Relaxed structures from a DFT study of N on O's site in amorphous In-Zn oxide (In:Zn = 2:1)

They can include metastable forms and reference structures, such as a clean host or a free molecule. Learned potentials proposed many of the starting structures, and made any amorphous part.

A periodic cell (In48NO95Zn24, charge +1), relaxed in r2SCAN:
168
Lattice="13.0828 0 0 0 13.0828 0 0 0 13.0828" pbc="T T T"
Zn 9.768 3.748 0.104
O 10.562 1.918 0.378
O 6.069 7.949 0.378
O 4.938 11.454 0.481
O 0.365 2.979 0.629
O 0.089 7.881 0.598
O 8.107 12.991 0.697
O 5.442 1.12 0.817
O 8.143 9.693 0.831
O 3.071 3.213 0.906
O 11.068 5.02 0.905
O 3.184 8.935 0.945
O 10.326 7.876 1.045
O 10.709 10.788 1.027
O 0.445 11.058 0.97
O 2.314 0.105 1.112
O 8.176 3.084 1.099
In 6.107 9.953 1.156
O 5.405 5.283 1.277
Zn 1.767 1.879 1.612
O 8.047 6.329 1.605
Zn 4.227 12.921 1.746
In 7.224 1.333 1.9
O 1.258 5.384 1.907
In 3.397 5.034 2.03
In 7.138 4.441 2.216
Zn 10.233 1.669 2.27
In 12.728 4.101 2.277
Zn 1.834 11.726 2.317
In 10.095 6.237 2.427
Zn 0.316 7.144 2.37
In 5.854 7.156 2.362
In 9.662 9.472 2.362
In 12.037 11.574 2.363
O 11.203 3.09 3.106
O 3.895 6.819 3.137
O 6.062 9.147 3.077
O 11.163 0.158 3.213
In 2.999 8.672 3.239
O 3.139 10.708 3.194
O 6.342 2.68 3.35
O 0.984 2.325 3.402
O 12.078 6.04 3.445
O 8.676 1.167 3.556
O 8.578 10.897 3.587
O 4.252 0.02 3.696
O 11.312 9.968 3.732
O 3.775 3.849 3.797
O 9.059 4.867 3.782
O 6.405 5.739 3.836
O 9.32 7.861 3.847
O 0.957 8.317 3.775
O 0.486 11.968 3.801
Zn 4.648 1.771 4.319
In 12.848 0.893 4.384
Zn 0.107 9.96 4.413
In 9.562 12.495 4.469
Zn 2.177 3.194 4.708
In 7.205 9.862 4.738
In 8.073 6.442 4.79
In 10.446 3.746 4.898
In 3.907 11.327 5.022
In 7.517 2.24 5.055
In 4.898 5.008 5.07
Zn 10.478 8.86 5.163
In 13.007 6.381 5.349
O 3.542 9.124 5.354
O 11.541 2.068 5.607
O 6.776 7.986 5.716
O 1.22 4.471 5.792
O 5.843 11.006 5.814
O 5.974 1.183 5.879
O 3.443 2.229 5.985
O 6.366 3.929 6.172
O 11.656 4.853 6.213
O 10.98 12.314 6.187
O 0.639 0.876 6.346
O 9.059 2.85 6.315
O 8.928 9.637 6.265
O 0.061 10.187 6.32
O 8.432 12.898 6.275
O 11.469 7.731 6.383
O 4.183 6.135 6.586
O 1.314 7.143 6.634
O 8.673 6.063 6.704
In 4.898 8.124 6.683
In 12.925 3.123 6.887
In 1.914 9.184 6.873
Zn 12.914 12.086 6.894
In 2.631 0.576 6.959
N 2.482 11.528 7.029
In 10.239 1.105 7.108
In 6.404 12.585 7.084
In 5.192 2.514 7.454
In 2.327 5.486 7.491
In 8.137 8.058 7.453
In 9.399 11.297 7.52
In 7.956 4.256 7.686
In 10.791 6.095 7.701
Zn 12.057 9.16 7.664
O 4.696 0.444 8.105
O 3.547 8.688 8.078
O 11.665 2.048 8.366
O 1.004 3.901 8.474
O 3.903 3.866 8.496
O 2.867 11.337 8.479
O 7.002 2.582 8.581
O 6.404 8.366 8.562
O 7.403 11.441 8.616
O 9.871 4.447 8.714
O 9.494 7.342 8.835
O 0.641 9.043 8.753
O 10.656 10.041 8.761
O 9.812 12.926 8.817
O 12.855 12.197 8.902
O 2.052 1.052 9.032
O 12.37 6.167 9.05
Zn 2.406 2.893 9.363
O 2.531 6.28 9.521
O 7.338 5.193 9.602
In 13.076 1.112 9.693
Zn 10.603 3.048 9.839
In 1.185 10.736 9.839
In 3.634 12.873 9.86
Zn 12.942 4.576 9.975
Zn 6.815 6.989 10.019
In 3.714 8.119 10.002
In 0.628 7.372 10.13
In 6.674 10.024 10.117
Zn 8.274 12.842 10.117
In 11.167 11.619 10.239
In 4.101 4.894 10.341
Zn 9.182 5.401 10.344
In 10.069 8.457 10.419
In 7.179 3.118 10.606
O 12.289 2.946 10.767
O 5.05 6.692 10.833
O 4.745 9.771 10.828
O 7.822 8.404 10.991
O 2.734 3.46 11.198
O 12.028 8.123 11.24
O 4.653 0.715 11.325
O 7.539 1.188 11.264
O 9.234 3.545 11.264
O 2.076 8.66 11.254
O 2.486 11.673 11.276
O 12.861 10.95 11.353
O 7.28 11.507 11.457
O 9.939 12.759 11.478
O 5.485 3.818 11.562
O 0.286 5.641 11.644
O 10.238 10.088 11.606
O 0.157 0.627 11.677
O 9.707 6.602 11.731
Zn 6.206 12.99 12.326
Zn 9.099 1.168 12.449
Zn 12.25 2.003 12.539
In 4.309 2.372 12.531
In 3.504 10.266 12.457
Zn 1.026 12.325 12.601
In 1.61 4.422 12.745
In 11.688 6.567 12.668
Zn 4.962 6.428 12.779
In 12.154 9.669 12.831
In 9.01 11.329 12.789
O 3.041 6.027 12.988
In 8.29 7.681 13.028
Zn 1.993 7.696 13.08

A periodic cell (In48NO95Zn24, charge +1), relaxed in HSE06:
168
Lattice="13.0828 0 0 0 13.0828 0 0 0 13.0828" pbc="T T T"
Zn 9.755 3.748 0.115
O 10.565 1.93 0.375
O 6.069 7.951 0.401
O 4.96 11.431 0.488
O 0.373 3.001 0.618
O 0.06 7.901 0.599
O 8.125 12.994 0.702
O 5.457 1.125 0.813
O 8.145 9.694 0.832
O 3.081 3.232 0.891
O 11.061 5.039 0.91
O 3.143 9.001 0.915
O 10.7 10.77 1.027
O 0.403 11.098 0.958
O 2.329 0.112 1.123
O 8.171 3.098 1.138
O 10.292 7.861 1.072
In 6.124 9.944 1.171
O 5.394 5.291 1.292
Zn 1.779 1.899 1.607
O 8.034 6.312 1.613
Zn 4.24 12.915 1.74
In 7.229 1.34 1.897
O 1.236 5.385 1.915
In 3.378 5.066 2.033
In 7.103 4.443 2.222
Zn 10.24 1.679 2.277
In 12.712 4.11 2.254
Zn 1.805 11.74 2.312
In 10.077 6.23 2.441
Zn 0.292 7.149 2.374
In 5.853 7.158 2.375
In 9.657 9.467 2.367
In 12.005 11.576 2.362
O 11.204 3.111 3.111
O 3.883 6.882 3.065
O 6.096 9.142 3.079
O 11.146 0.159 3.22
In 2.969 8.692 3.225
O 3.071 10.712 3.244
O 0.984 2.309 3.4
O 6.337 2.669 3.37
O 12.064 6.047 3.461
O 8.66 1.16 3.558
O 8.59 10.88 3.613
O 11.304 9.961 3.726
O 4.304 13.039 3.7
O 3.739 3.924 3.795
O 9.069 4.882 3.816
O 0.95 8.337 3.752
O 0.445 11.983 3.784
O 6.395 5.743 3.855
O 9.295 7.858 3.855
In 12.843 0.899 4.378
Zn 4.693 1.677 4.375
Zn 0.099 9.973 4.409
In 9.547 12.498 4.469
Zn 2.182 3.197 4.698
In 8.065 6.443 4.803
In 7.209 9.856 4.751
In 10.456 3.754 4.906
In 3.911 11.3 5.039
In 7.53 2.242 5.057
In 4.921 4.95 5.091
Zn 10.458 8.854 5.162
In 12.981 6.373 5.358
O 3.541 9.111 5.357
O 11.555 2.08 5.606
O 6.764 7.991 5.734
O 1.206 4.454 5.801
O 5.851 11.01 5.803
O 6.02 1.175 5.913
O 3.471 2.2 5.959
O 6.381 3.908 6.189
O 11.644 4.861 6.23
O 10.977 12.324 6.178
O 0.645 0.873 6.328
O 9.07 2.839 6.309
O 8.919 9.631 6.286
O 0.085 10.186 6.32
O 8.437 12.867 6.277
O 11.465 7.731 6.386
O 4.171 6.104 6.565
O 1.31 7.141 6.601
O 8.652 6.072 6.719
In 4.878 8.084 6.66
In 12.921 3.131 6.888
In 1.921 9.178 6.87
Zn 12.919 12.089 6.885
In 2.623 0.584 6.954
N 2.524 11.547 7.014
In 10.257 1.097 7.099
In 6.414 12.558 7.089
In 5.226 2.488 7.478
In 2.306 5.496 7.473
In 8.129 8.058 7.465
In 9.405 11.299 7.521
In 7.972 4.259 7.698
In 10.795 6.11 7.718
Zn 12.067 9.167 7.662
O 4.717 0.437 8.112
O 3.555 8.667 8.064
O 11.675 2.042 8.354
O 3.938 3.827 8.499
O 1.014 3.898 8.461
O 2.874 11.351 8.454
O 7.028 2.598 8.592
O 6.42 8.364 8.582
O 7.406 11.431 8.623
O 9.878 4.465 8.719
O 0.657 9.049 8.748
O 9.511 7.373 8.83
O 10.664 10.061 8.756
O 9.816 12.93 8.802
O 12.86 12.205 8.9
O 2.053 1.057 9.024
O 12.389 6.173 9.043
Zn 2.415 2.901 9.358
O 2.54 6.259 9.49
O 7.346 5.198 9.608
In 13.077 1.113 9.683
Zn 10.609 3.056 9.83
In 1.187 10.75 9.813
In 3.632 12.881 9.844
Zn 12.978 4.585 9.976
Zn 6.801 6.989 10.033
In 3.705 8.101 9.986
In 0.62 7.381 10.129
In 6.679 10.01 10.127
Zn 8.279 12.83 10.112
In 11.172 11.607 10.23
In 4.12 4.878 10.315
Zn 9.177 5.398 10.361
In 10.06 8.449 10.439
In 7.192 3.113 10.61
O 12.297 2.947 10.742
O 5.028 6.675 10.836
O 4.75 9.737 10.818
O 7.822 8.396 11.016
O 2.74 3.489 11.193
O 12.019 8.12 11.243
O 2.072 8.62 11.222
O 4.62 0.704 11.336
O 7.548 1.186 11.258
O 9.23 3.546 11.265
O 12.866 10.934 11.326
O 2.493 11.657 11.251
O 5.488 3.789 11.537
O 7.28 11.495 11.456
O 9.936 12.733 11.463
O 10.243 10.085 11.605
O 0.14 0.623 11.658
O 0.284 5.648 11.654
O 9.708 6.609 11.744
Zn 6.214 13.003 12.312
Zn 9.115 1.141 12.45
In 3.539 10.28 12.433
Zn 12.261 2.023 12.524
In 4.314 2.375 12.529
Zn 1.024 12.326 12.579
In 1.624 4.441 12.744
In 11.687 6.578 12.676
Zn 4.936 6.451 12.793
In 12.154 9.687 12.819
In 9.006 11.32 12.782
O 3.022 6.05 13.027
Zn 1.978 7.73 13.072
In 8.291 7.676 13.051

A periodic cell (In48NO95Zn24, net moment 1 μB), relaxed in r2SCAN:
168
Lattice="13.0828 0 0 0 13.0828 0 0 0 13.0828" pbc="T T T"
In 8.301 7.717 0.02
Zn 9.678 3.721 0.174
O 5.005 11.431 0.232
O 10.515 1.921 0.449
O 6.05 7.994 0.408
O 5.446 1.192 0.63
O 0.316 2.978 0.617
O 0.063 7.864 0.575
O 3.21 8.886 0.787
O 3.031 3.257 0.857
O 11.004 5.006 0.932
O 8.12 12.975 0.899
O 8.129 9.692 0.958
O 0.413 11.069 1.03
O 2.324 0.167 1.109
O 8.106 2.982 1.197
O 5.374 5.332 1.249
O 10.322 7.858 1.16
In 6.088 9.998 1.167
O 10.697 10.788 1.171
Zn 4.23 12.895 1.422
Zn 1.756 1.929 1.591
O 8.001 6.326 1.662
O 1.178 5.388 1.887
In 3.342 5.142 1.98
In 6.983 1.185 2.08
In 12.643 4.087 2.239
In 7.049 4.406 2.192
Zn 10.132 1.624 2.33
Zn 1.806 11.79 2.299
Zn 0.312 7.157 2.378
In 5.856 7.174 2.38
In 10.036 6.21 2.483
In 9.693 9.451 2.469
In 12.038 11.529 2.487
O 3.461 10.907 2.639
In 3.003 8.852 2.945
O 3.863 6.965 3.038
O 11.173 3.046 3.14
O 6.044 9.222 3.115
O 5.183 0.076 3.198
O 11.139 0.126 3.309
O 0.95 2.239 3.387
O 12.046 6.022 3.416
O 6.272 2.759 3.493
O 1.018 8.555 3.479
O 8.616 1.15 3.632
O 3.611 3.93 3.665
O 8.639 10.862 3.675
O 9.049 4.851 3.847
O 0.552 11.976 3.817
O 6.335 5.708 3.853
O 11.375 9.921 3.889
O 9.215 7.884 3.965
In 4.551 11.375 4.309
In 12.854 0.85 4.44
Zn 4.7 1.52 4.403
Zn 0.214 9.955 4.496
Zn 2.161 3.132 4.635
In 9.533 12.49 4.552
In 7.357 9.69 4.792
In 10.403 3.658 4.934
In 8.002 6.372 4.854
In 4.935 4.649 5.006
O 3.631 9.336 4.988
In 7.517 2.21 5.133
In 12.935 6.093 5.312
Zn 10.486 8.832 5.296
O 11.49 1.963 5.651
O 6.054 11.028 5.687
O 3.504 2.207 5.849
O 1.118 4.296 5.766
O 6.677 7.894 5.766
N 3.18 12.073 5.755
O 5.976 1.136 5.952
In 4.568 7.871 6.097
O 6.396 3.867 6.261
O 11.569 4.748 6.286
O 11.577 7.628 6.32
O 10.918 12.21 6.299
O 8.428 12.932 6.341
O 0.606 0.785 6.442
O 9.045 2.839 6.394
O 4.045 5.911 6.367
O 8.919 9.543 6.382
O 0.503 10.304 6.368
O 1.243 7.035 6.469
O 8.651 6.051 6.762
In 2.604 10.265 6.794
In 12.874 3.017 6.94
In 2.627 0.565 7.005
Zn 12.74 12.019 7.021
In 6.367 12.523 7.108
In 10.173 1.075 7.191
Zn 0.066 8.459 7.189
In 2.236 5.427 7.429
In 5.215 2.452 7.552
In 8.032 7.996 7.558
In 9.323 11.274 7.636
In 10.786 6.123 7.742
O 3.695 8.77 7.728
In 7.973 4.249 7.77
O 4.621 0.387 8.116
O 11.619 2.035 8.421
O 3.908 3.825 8.489
O 0.998 3.869 8.463
O 2.495 11.487 8.533
O 7.326 11.463 8.633
O 7.019 2.567 8.659
O 9.88 4.462 8.783
O 6.445 8.385 8.767
O 9.474 7.292 8.913
O 0.763 8.956 8.859
O 9.725 12.994 8.902
O 12.464 6.149 8.968
O 12.693 12.188 8.988
O 1.991 1.07 9.051
O 10.281 10.144 9.076
Zn 2.409 2.882 9.375
O 2.581 6.327 9.372
In 13.031 1.09 9.735
O 7.314 5.212 9.657
In 3.715 8.211 9.708
Zn 10.565 3.049 9.916
Zn 12.92 4.557 9.949
In 1.05 10.715 9.874
In 3.516 12.763 9.876
Zn 6.794 7.004 10.155
In 0.621 7.357 10.188
In 6.698 10.036 10.152
Zn 8.265 12.89 10.204
In 4.081 4.97 10.291
Zn 9.168 5.457 10.377
In 11.06 11.616 10.371
In 10.023 8.515 10.457
O 4.659 9.921 10.572
In 7.168 3.152 10.677
O 12.274 2.954 10.799
O 4.955 6.801 10.817
O 7.81 8.419 11.125
O 4.561 0.761 11.214
O 2.705 3.542 11.163
O 11.987 8.095 11.248
O 2.171 8.615 11.199
O 7.498 1.217 11.347
O 9.201 3.582 11.323
O 12.782 10.92 11.427
O 2.377 11.661 11.364
O 5.441 3.884 11.525
O 7.304 11.532 11.479
O 0.256 5.637 11.626
O 9.889 12.773 11.621
O 0.078 0.608 11.719
O 9.678 6.6 11.814
O 10.201 10.005 11.856
Zn 6.112 13.014 12.2
In 3.513 10.201 12.309
In 4.256 2.429 12.452
Zn 8.974 1.152 12.636
Zn 12.169 1.981 12.569
Zn 0.938 12.286 12.626
In 1.566 4.418 12.737
In 11.648 6.551 12.683
Zn 4.88 6.551 12.77
In 12.09 9.642 12.913
In 8.975 11.337 12.924
O 2.99 6.032 12.982
Zn 1.937 7.687 12.996

A periodic cell (In48NO95Zn24, net moment 1 μB), relaxed in HSE06:
168
Lattice="13.0828 0 0 0 13.0828 0 0 0 13.0828" pbc="T T T"
In 8.303 7.712 0.028
Zn 9.668 3.721 0.17
O 5.014 11.404 0.258
O 10.519 1.929 0.439
O 6.055 7.979 0.421
O 5.456 1.192 0.628
O 0.327 3.005 0.612
O 0.036 7.876 0.579
O 3.044 3.264 0.847
O 3.194 8.917 0.789
O 11 5.023 0.932
O 8.124 12.973 0.883
O 8.127 9.691 0.951
O 0.378 11.093 1.022
O 2.333 0.168 1.116
O 8.103 2.996 1.21
O 10.294 7.851 1.176
In 6.095 9.973 1.171
O 10.687 10.779 1.176
O 5.37 5.325 1.26
Zn 4.24 12.892 1.424
Zn 1.762 1.937 1.591
O 7.998 6.31 1.661
O 1.179 5.388 1.911
In 3.34 5.147 1.991
In 7.002 1.193 2.06
In 12.628 4.116 2.21
In 7.032 4.406 2.187
Zn 10.159 1.631 2.332
Zn 1.793 11.784 2.283
Zn 0.311 7.173 2.387
In 5.867 7.163 2.383
In 10.029 6.212 2.487
In 9.686 9.45 2.468
In 12.019 11.525 2.489
O 3.44 10.9 2.682
O 3.878 6.976 3.016
In 3.024 8.852 2.965
O 11.196 3.061 3.143
O 6.074 9.198 3.107
O 5.172 0.072 3.204
O 11.139 0.121 3.319
O 0.977 2.205 3.398
O 12.046 6.034 3.421
O 6.291 2.744 3.478
O 1.043 8.569 3.469
O 8.615 1.146 3.626
O 3.628 3.966 3.689
O 8.656 10.848 3.695
O 0.532 11.974 3.803
O 9.082 4.875 3.871
O 6.355 5.707 3.861
O 11.383 9.909 3.877
O 9.208 7.885 3.963
In 4.531 11.399 4.326
In 12.863 0.846 4.437
Zn 4.725 1.543 4.392
Zn 0.227 9.966 4.487
In 9.526 12.493 4.549
Zn 2.167 3.143 4.631
In 7.351 9.695 4.795
In 10.414 3.654 4.933
In 8.013 6.381 4.857
In 4.939 4.697 5.027
O 3.649 9.332 5.02
In 7.519 2.209 5.121
In 12.91 6.079 5.318
Zn 10.481 8.831 5.289
O 11.504 1.965 5.646
O 6.057 11.046 5.665
O 3.507 2.195 5.837
O 1.107 4.292 5.766
O 6.684 7.905 5.773
N 3.186 12.062 5.798
O 5.993 1.143 5.959
In 4.594 7.899 6.148
O 6.388 3.866 6.253
O 11.561 4.742 6.293
O 11.562 7.617 6.325
O 10.911 12.213 6.298
O 8.431 12.919 6.333
O 0.615 0.774 6.429
O 9.045 2.83 6.371
O 4.036 5.945 6.374
O 8.915 9.55 6.386
O 0.524 10.296 6.369
O 1.212 7.017 6.462
O 8.636 6.057 6.766
In 2.611 10.265 6.822
In 12.874 3.019 6.936
In 2.632 0.59 6.987
Zn 12.74 12.014 7.019
In 6.364 12.523 7.098
In 10.183 1.067 7.175
Zn 0.066 8.457 7.184
In 2.22 5.446 7.421
In 5.23 2.447 7.547
In 8.06 8.002 7.557
In 9.309 11.284 7.635
In 7.975 4.254 7.761
In 10.793 6.121 7.753
O 3.688 8.77 7.764
O 4.614 0.397 8.111
O 11.629 2.023 8.402
O 1.004 3.877 8.444
O 3.927 3.8 8.486
O 7.024 2.589 8.648
O 2.502 11.466 8.568
O 7.307 11.471 8.626
O 9.874 4.464 8.77
O 6.482 8.397 8.758
O 9.492 7.299 8.912
O 0.723 8.956 8.873
O 9.717 13.003 8.88
O 1.976 1.078 9.035
O 12.46 6.144 8.982
O 12.684 12.18 8.993
O 10.225 10.156 9.096
Zn 2.407 2.892 9.367
O 2.588 6.308 9.359
O 7.317 5.216 9.647
In 13.02 1.078 9.724
In 3.691 8.183 9.734
Zn 10.564 3.052 9.897
In 1.046 10.705 9.879
In 3.485 12.789 9.87
Zn 12.951 4.556 9.957
Zn 6.781 7.009 10.147
In 0.592 7.363 10.194
In 6.696 10.028 10.15
Zn 8.261 12.879 10.191
In 4.098 4.947 10.264
Zn 9.161 5.457 10.376
In 11.057 11.598 10.365
In 10.007 8.513 10.469
O 4.679 9.844 10.612
In 7.178 3.148 10.662
O 12.27 2.948 10.772
O 4.946 6.768 10.814
O 7.808 8.412 11.136
O 4.53 0.743 11.23
O 2.71 3.559 11.158
O 2.15 8.588 11.192
O 7.505 1.219 11.329
O 9.194 3.583 11.312
O 11.968 8.092 11.255
O 12.773 10.91 11.415
O 2.382 11.64 11.364
O 5.443 3.85 11.496
O 7.298 11.522 11.468
O 0.257 5.642 11.642
O 9.883 12.745 11.601
O 0.076 0.611 11.703
O 9.674 6.6 11.822
O 10.202 9.997 11.865
Zn 6.12 13.02 12.192
In 3.53 10.204 12.311
In 4.264 2.426 12.45
Zn 8.992 1.131 12.618
Zn 12.187 2.002 12.556
Zn 0.939 12.289 12.612
In 1.587 4.434 12.738
In 11.641 6.561 12.685
Zn 4.868 6.552 12.776
In 12.082 9.654 12.91
In 8.967 11.326 12.912
O 2.98 6.045 13.021
Zn 1.928 7.708 13.009

A periodic cell (In48NO95Zn24, charge -1), relaxed in r2SCAN:
168
Lattice="13.0828 0 0 0 13.0828 0 0 0 13.0828" pbc="T T T"
In 8.28 7.699 0.005
Zn 9.685 3.729 0.193
O 5.048 11.438 0.249
O 6.059 7.943 0.379
O 10.513 1.915 0.455
O 0.078 7.874 0.544
O 0.308 2.994 0.619
O 5.449 1.248 0.696
O 3.221 8.909 0.774
O 8.001 12.94 0.822
O 3.017 3.275 0.862
O 11.017 5.016 0.924
O 8.141 9.685 0.909
O 0.441 11.044 1.019
O 2.344 0.177 1.144
O 10.344 7.852 1.142
In 6.093 9.954 1.149
O 10.719 10.815 1.135
O 8.117 2.969 1.217
O 5.41 5.265 1.265
Zn 4.251 12.92 1.444
Zn 1.749 1.932 1.58
O 8.012 6.31 1.66
O 1.191 5.4 1.869
In 3.359 5.143 1.983
In 6.982 1.167 2.133
Zn 10.158 1.635 2.339
In 12.661 4.095 2.253
In 7.096 4.359 2.291
Zn 1.843 11.768 2.28
In 5.888 7.114 2.358
Zn 0.334 7.174 2.352
In 9.738 9.448 2.415
In 10.049 6.214 2.473
In 12.074 11.514 2.471
O 3.5 10.907 2.653
In 3.048 8.852 2.941
O 3.884 6.967 2.993
O 11.147 3.093 3.125
O 6.087 9.135 3.063
O 5.194 0.088 3.216
O 11.209 0.134 3.285
O 0.927 2.27 3.366
O 12.066 6.044 3.397
O 1.058 8.554 3.459
O 8.651 1.098 3.561
O 6.345 2.71 3.648
O 8.72 10.848 3.597
O 3.626 3.954 3.666
O 9.061 4.882 3.829
O 0.595 11.958 3.798
O 6.339 5.674 3.882
O 11.436 9.908 3.859
O 9.204 7.913 3.955
In 4.565 11.374 4.339
In 12.909 0.83 4.439
Zn 4.736 1.47 4.489
Zn 0.282 9.96 4.489
In 9.612 12.449 4.508
Zn 2.171 3.137 4.607
In 7.435 9.623 4.688
In 10.382 3.657 4.93
In 8.007 6.377 4.858
In 4.99 4.531 5.039
O 3.659 9.327 4.986
In 7.578 1.902 5.272
In 12.947 6.093 5.297
Zn 10.516 8.87 5.283
O 6.291 11.102 5.446
O 11.544 1.973 5.629
O 1.119 4.295 5.749
O 3.458 2.19 5.801
O 6.689 7.885 5.762
O 5.912 1.074 6.115
In 4.57 7.834 6.08
N 3.706 12.037 6.131
O 8.534 0.052 6.186
O 11.57 4.755 6.265
O 4.058 5.872 6.331
O 11.606 7.642 6.29
O 8.939 9.565 6.339
O 10.921 12.149 6.309
O 0.64 0.693 6.421
O 9.064 2.866 6.384
O 6.395 3.82 6.363
O 0.607 10.315 6.355
O 1.266 7.02 6.455
O 8.679 6.066 6.757
In 2.704 10.327 6.847
In 12.876 3.036 6.935
In 2.66 0.546 6.982
Zn 12.737 11.972 7.022
Zn 0.133 8.474 7.133
In 5.683 12.282 7.104
In 10.222 1.058 7.152
In 2.264 5.41 7.412
In 8.066 8.034 7.54
In 9.061 11.369 7.562
In 5.29 2.458 7.684
In 10.802 6.137 7.717
O 3.688 8.72 7.731
In 7.998 4.255 7.766
O 4.482 0.6 8.351
O 11.613 2.029 8.409
O 0.999 3.876 8.449
O 7.066 11.454 8.44
O 3.889 3.838 8.501
O 7.104 2.597 8.746
O 6.465 8.394 8.738
O 2.479 11.434 8.668
O 9.897 4.477 8.776
O 9.498 7.295 8.897
O 0.587 8.964 8.877
O 9.606 13.012 8.857
O 1.877 1.072 9.05
O 12.451 6.115 8.969
O 12.611 12.16 8.988
O 9.917 10.202 9.09
Zn 2.396 2.858 9.36
O 2.55 6.339 9.366
O 7.334 5.247 9.666
In 3.713 8.211 9.722
In 12.965 1.054 9.755
Zn 10.539 3.057 9.907
Zn 12.917 4.53 9.949
In 1.007 10.673 9.925
In 3.371 12.85 9.984
Zn 6.78 7.029 10.138
In 6.71 10.075 10.08
In 0.592 7.343 10.166
Zn 8.244 13.033 10.218
In 4.026 4.979 10.296
In 10.947 11.591 10.297
Zn 9.192 5.489 10.353
In 9.966 8.527 10.453
O 4.693 9.875 10.604
In 7.18 3.239 10.734
O 12.234 2.941 10.796
O 4.947 6.788 10.803
O 7.792 8.439 11.115
O 2.68 3.534 11.158
O 11.957 8.105 11.234
O 2.13 8.637 11.164
O 9.216 3.625 11.345
O 4.499 0.726 11.354
O 7.463 1.292 11.406
O 12.702 10.98 11.418
O 2.333 11.643 11.438
O 7.325 11.595 11.368
O 5.415 3.933 11.546
O 0.245 5.633 11.618
O 9.893 12.823 11.602
O 0.169 0.676 11.749
O 9.668 6.616 11.813
O 10.189 10.021 11.835
In 3.548 10.227 12.313
Zn 6.136 13.032 12.265
In 4.268 2.453 12.489
Zn 12.164 1.991 12.574
Zn 0.892 12.29 12.646
Zn 8.949 1.167 12.675
In 1.562 4.431 12.741
In 11.646 6.56 12.673
Zn 4.933 6.452 12.753
In 12.084 9.648 12.88
In 8.958 11.351 12.879
O 3.01 6.033 12.959
Zn 1.967 7.701 12.971
